Relaxed point defects in LiAs3O8 (C2/c)

Each is one defect in a periodic cell, named by the atoms that it adds and removes. Nearby atoms may have rearranged, and its site needn't be the most stable one. Unless it was free, the lattice is the bulk crystal's, which may come from another functional.

One Li vacancy (As30Li9O80, atomic moments summing to 0.9 μB), relaxed in r2SCAN+rVV10:
119
Lattice="8.8872 0 4.7129 0 10.6017 0 -3.8011 5.3008 9.4255" pbc="T T T"
As 0.065 3.33 1.175
O 1.152 2.056 1.887
O 1.197 4.616 1.982
O 1.133 7.299 1.966
O 1.394 10.136 2.105
O 3.183 5.763 2.598
O 3.384 0.679 2.731
O -0.859 3.292 2.729
O -0.936 5.973 2.715
O 3.458 8.593 2.735
O 3.416 3.243 2.823
O -0.915 8.533 2.799
Li 0.192 1.611 3.534
As 4.508 1.967 3.532
As 2.326 4.456 3.53
Li 4.507 6.913 3.533
As 0.182 7.296 3.494
As 2.361 9.768 3.533
As 6.655 9.769 3.532
O 5.6 3.243 4.242
O 1.278 8.547 4.232
O 5.632 0.68 4.334
O 1.245 3.29 4.338
O 1.327 5.982 4.331
O 5.559 8.595 4.332
O 5.832 5.763 4.466
O 1.519 11.074 4.471
O 3.307 4.833 4.958
O -1.01 10.13 4.963
O 7.621 10.138 4.96
O 3.584 2.011 5.091
O -0.805 4.623 5.08
O 7.817 4.616 5.081
O -0.727 7.306 5.076
O 7.882 7.296 5.096
O 3.505 9.924 5.086
O 7.866 2.056 5.177
O 3.543 7.363 5.174
O -0.771 12.658 5.179
As 0.319 3.329 5.891
Li 4.637 3.684 5.886
As -1.808 6.145 5.895
As 2.452 6.146 5.877
As 6.808 6.14 5.901
As 4.633 8.632 5.895
Li 0.321 8.984 5.886
As -1.863 11.446 5.882
As 2.501 11.45 5.898
As 6.786 11.436 5.887
O 5.713 7.352 6.601
O 1.411 12.661 6.603
O 5.693 2.003 6.689
O 1.45 4.623 6.695
O 1.374 7.313 6.689
O 5.767 9.921 6.697
O -2.664 4.83 6.813
O 5.962 4.828 6.822
O 1.651 10.137 6.824
O 3.433 5.772 7.31
O -0.884 11.069 7.314
O 7.746 11.08 7.332
O -0.674 5.977 7.433
O 3.71 8.594 7.448
O 3.638 11.279 7.441
O -0.601 13.893 7.445
O 3.679 3.242 7.534
O -0.641 8.544 7.532
As 2.591 4.459 8.234
Li 4.763 6.911 8.247
As 0.445 7.268 8.243
As 6.923 9.741 8.233
As -1.728 9.755 8.237
Li 0.451 12.212 8.243
As 4.771 12.57 8.246
As -1.709 4.44 8.255
As 6.944 4.455 8.251
As 2.624 9.758 8.257
O 5.856 3.244 8.958
O 1.535 8.544 8.957
O -2.812 8.595 9.047
O 5.815 8.595 9.045
O -2.758 13.835 8.977
O 1.507 13.895 9.045
O 1.579 5.978 9.05
O -2.735 11.275 9.06
O 5.89 11.28 9.055
O -2.529 5.778 9.158
O 6.1 5.769 9.175
O 1.783 11.074 9.181
O 3.564 4.835 9.668
O -0.747 10.13 9.666
O -0.478 7.301 9.8
O 3.764 9.924 9.797
O 3.841 12.613 9.802
O -0.552 15.22 9.794
O 3.804 7.359 9.887
O -0.497 12.653 9.89
As -1.571 6.133 10.601
As 2.714 6.149 10.594
As 4.896 8.629 10.6
Li 0.576 8.984 10.604
As -1.593 11.442 10.588
As 2.761 11.448 10.615
As 0.581 13.934 10.598
Li 4.891 14.283 10.607
O 5.986 7.359 11.31
O 1.672 12.664 11.317
O 1.631 7.313 11.4
O 6.019 9.925 11.41
O 5.94 12.607 11.411
O 1.709 15.226 11.407
O 1.906 10.134 11.531
O 3.696 5.774 12.02
O 3.97 8.59 12.153
O 3.887 11.282 12.158
O 3.935 13.847 12.258
Li 5.024 6.91 12.955
As 2.888 9.757 12.959
As 5.034 12.599 12.996

One Li vacancy (As60Li19O160, charge -1), relaxed in r2SCAN+rVV10:
239
Lattice="-9.1442 0 -9.4257 8.6302 10.6017 0.0002 8.3732 -10.6017 -4.7126" pbc="T T T"
O 2.281 -5.772 -13.886
O 6.595 -0.468 -13.891
As -0.706 -7.275 -12.96
As 1.434 -4.451 -12.963
As 3.599 -1.971 -12.961
As 5.748 0.846 -12.966
O 0.383 -8.55 -12.247
O 0.424 -5.991 -12.152
O 0.364 -3.307 -12.164
O 4.704 -3.24 -12.245
O 4.74 -0.676 -12.155
O 4.669 2.011 -12.159
O -3.693 -5.772 -12.034
O 4.942 -5.767 -12.026
O 0.625 -0.458 -12.03
O 9.256 -0.468 -12.028
O 2.418 -4.845 -11.536
O 6.723 0.467 -11.534
O -1.632 -7.315 -11.407
O -1.71 -4.633 -11.42
O 2.691 -2.007 -11.405
O 2.621 0.686 -11.403
O 2.647 -7.361 -11.313
O -1.681 -2.069 -11.337
O 6.966 -2.056 -11.315
O 2.649 3.249 -11.316
As -0.582 -3.299 -10.651
As 3.736 -8.628 -10.603
As -2.716 -6.146 -10.606
As 1.558 -6.142 -10.607
As 5.915 -6.144 -10.592
Li -4.892 -3.687 -10.603
Li 3.738 -3.688 -10.603
As 8.052 -3.328 -10.601
As -2.725 -0.866 -10.624
As 1.587 -0.842 -10.614
As 5.876 -0.845 -10.608
As 10.23 -0.845 -10.596
Li -0.577 1.608 -10.609
Li 8.053 1.611 -10.602
As 3.736 1.97 -10.605
As 1.562 4.456 -10.61
O 4.827 -7.357 -9.889
O 0.513 -2.055 -9.9
O 9.143 -2.057 -9.889
O -3.8 3.246 -9.889
O 4.827 3.243 -9.894
O 0.511 8.545 -9.89
O 0.477 -7.311 -9.8
O 0.555 -4.622 -9.8
O -3.84 -2.005 -9.798
O 4.794 -2.008 -9.8
O -3.767 0.677 -9.79
O 4.868 0.678 -9.797
O 0.477 3.295 -9.8
O 0.55 5.981 -9.797
O 5.074 -4.83 -9.669
O 0.752 0.474 -9.669
O 9.386 0.469 -9.672
O 5.068 5.768 -9.676
O 2.537 -5.77 -9.175
O -1.778 -0.469 -9.173
O 6.853 -0.469 -9.178
O 2.535 4.835 -9.177
O 7.057 -5.979 -9.052
O -1.496 -3.297 -9.061
O -5.895 -0.678 -9.053
O 2.738 -0.675 -9.052
O 11.37 -0.677 -9.056
O -1.575 4.625 -9.051
O 7.053 4.622 -9.057
O 2.812 -8.594 -9.049
O 7.128 -3.289 -9.048
O 2.779 -3.241 -8.959
O -5.818 2.007 -9.05
O 2.814 2.012 -9.047
O -1.537 2.06 -8.96
O 7.09 2.057 -8.96
O -1.502 7.311 -9.048
O 2.776 7.358 -8.96
As 1.685 -4.451 -8.263
Li -0.447 -1.617 -8.255
As -2.628 0.846 -8.26
As 6.004 0.843 -8.25
As 1.69 6.148 -8.252
As 6.051 6.153 -8.252
Li 3.865 -6.913 -8.245
As 6.047 -4.451 -8.229
As -4.76 -1.97 -8.25
As 3.866 -1.965 -8.247
Li 8.179 -1.618 -8.239
As -6.901 0.846 -8.242
As 1.73 0.844 -8.245
As 10.359 0.844 -8.234
As -0.448 3.329 -8.245
As 8.179 3.328 -8.25
Li -4.764 3.688 -8.245
Li 3.869 3.691 -8.248
As -2.588 6.15 -8.239
Li -0.449 8.991 -8.246
O 4.952 -3.241 -7.534
O 0.643 2.06 -7.534
O 9.269 2.058 -7.533
O 4.958 7.359 -7.537
O 4.921 -8.593 -7.445
O 0.674 -5.978 -7.443
O 9.31 -5.981 -7.438
O 0.605 -3.288 -7.445
O 9.229 -3.298 -7.435
O -3.638 -0.675 -7.439
O 4.994 -0.674 -7.442
O 13.628 -0.677 -7.441
O -3.709 2.011 -7.443
O 4.919 2.012 -7.447
O 0.679 4.626 -7.439
O 0.606 7.311 -7.444
O 5.194 -5.77 -7.319
O 0.879 -0.466 -7.316
O 9.511 -0.471 -7.321
O 5.2 4.84 -7.322
O 2.658 -4.83 -6.825
O -1.654 0.471 -6.823
O 6.98 0.473 -6.825
O 2.665 5.771 -6.82
O 7.254 -7.313 -6.694
O 7.176 -4.624 -6.694
O 2.936 -2.007 -6.693
O 11.573 -2.006 -6.696
O -5.762 0.677 -6.698
O 2.864 0.68 -6.697
O 11.5 0.675 -6.704
O -1.374 3.294 -6.69
O 7.253 3.294 -6.694
O -1.447 5.98 -6.696
O 7.185 5.983 -6.696
O 2.941 8.593 -6.694
O 2.901 -7.356 -6.604
O -1.411 -2.054 -6.605
O 7.218 -2.055 -6.595
O 2.907 3.248 -6.6
Li 8.311 -8.99 -5.891
As 1.816 -6.144 -5.901
As 6.168 -6.147 -5.886
As 10.451 -6.147 -5.889
Li 3.993 -3.688 -5.89
Li 12.625 -3.688 -5.892
As -0.32 -3.326 -5.893
As 10.458 -0.866 -5.87
As -2.498 -0.842 -5.897
As 1.855 -0.843 -5.886
As 6.146 -0.841 -5.879
As 14.762 -0.845 -5.894
Li -0.32 1.613 -5.892
Li 8.308 1.608 -5.887
As 3.998 1.971 -5.889
As 12.616 1.967 -5.89
As 1.82 4.458 -5.891
As 6.169 4.459 -5.89
Li 3.995 6.917 -5.891
As 8.314 -3.3 -5.844
O 5.081 -7.364 -5.181
O 0.766 -2.053 -5.178
O 9.413 -2.07 -5.158
O 5.081 3.252 -5.18
O 9.366 -7.314 -5.087
O 0.806 -4.618 -5.085
O 9.443 -4.633 -5.075
O 5.04 -2.005 -5.09
O 13.682 -2.009 -5.087
O -3.508 0.68 -5.083
O 5.112 0.687 -5.091
O 13.755 0.675 -5.085
O 0.734 3.294 -5.088
O 9.36 3.3 -5.093
O 0.805 5.981 -5.085
O 5.049 8.596 -5.088
O 5.312 -4.847 -4.959
O 1.009 0.47 -4.96
O 9.646 0.482 -4.978
O 5.325 5.773 -4.962
O 2.789 -5.766 -4.466
O -1.522 -0.464 -4.466
O 7.108 -0.458 -4.464
O 2.79 4.839 -4.46
O 7.306 -5.992 -4.344
O 7.367 -3.308 -4.331
O 2.992 -0.674 -4.339
O 11.626 -0.679 -4.345
O 3.063 2.014 -4.337
O 11.698 2.002 -4.335
O 7.309 4.63 -4.343
O 7.383 7.314 -4.337
O 7.351 -8.55 -4.248
O 11.679 -3.253 -4.248
O 3.028 -3.237 -4.248
O -1.28 2.058 -4.247
O 7.348 2.07 -4.246
O 3.033 7.359 -4.245
As 6.297 -4.452 -3.534
As 4.133 -1.971 -3.533
Li -0.193 -1.609 -3.534
As -2.368 0.849 -3.538
As 1.986 0.847 -3.529
As 6.282 0.833 -3.539
As 10.596 0.833 -3.531
As -0.191 3.331 -3.531
As 8.438 3.33 -3.536
Li 4.123 3.689 -3.533
Li 12.751 3.686 -3.538
As 6.3 6.149 -3.531
As 1.94 6.153 -3.53
As 10.577 6.153 -3.542
As 4.12 8.632 -3.532
O 5.198 -3.253 -2.822
O 0.897 2.057 -2.821
O 9.528 2.069 -2.824
O 5.213 7.359 -2.822
O 5.25 -0.679 -2.724
O 5.178 2.003 -2.734
O 9.566 4.63 -2.727
O 9.49 7.313 -2.732
O 1.137 -0.466 -2.603
O 5.454 4.836 -2.603
O -1.393 0.467 -2.108
O 7.23 0.482 -2.091
O 2.923 5.767 -2.106
O 11.549 5.772 -2.108
O 3.194 -2.008 -1.98
O 3.122 0.677 -1.984
O 7.515 3.299 -1.977
O 7.438 5.982 -1.984
O 3.166 3.242 -1.888
O 7.477 8.546 -1.89
As 2.114 -0.845 -1.173
As 4.26 1.968 -1.179
As 6.429 4.456 -1.171
As 8.566 7.274 -1.178
O 1.267 0.466 -0.247
O 5.584 5.77 -0.247
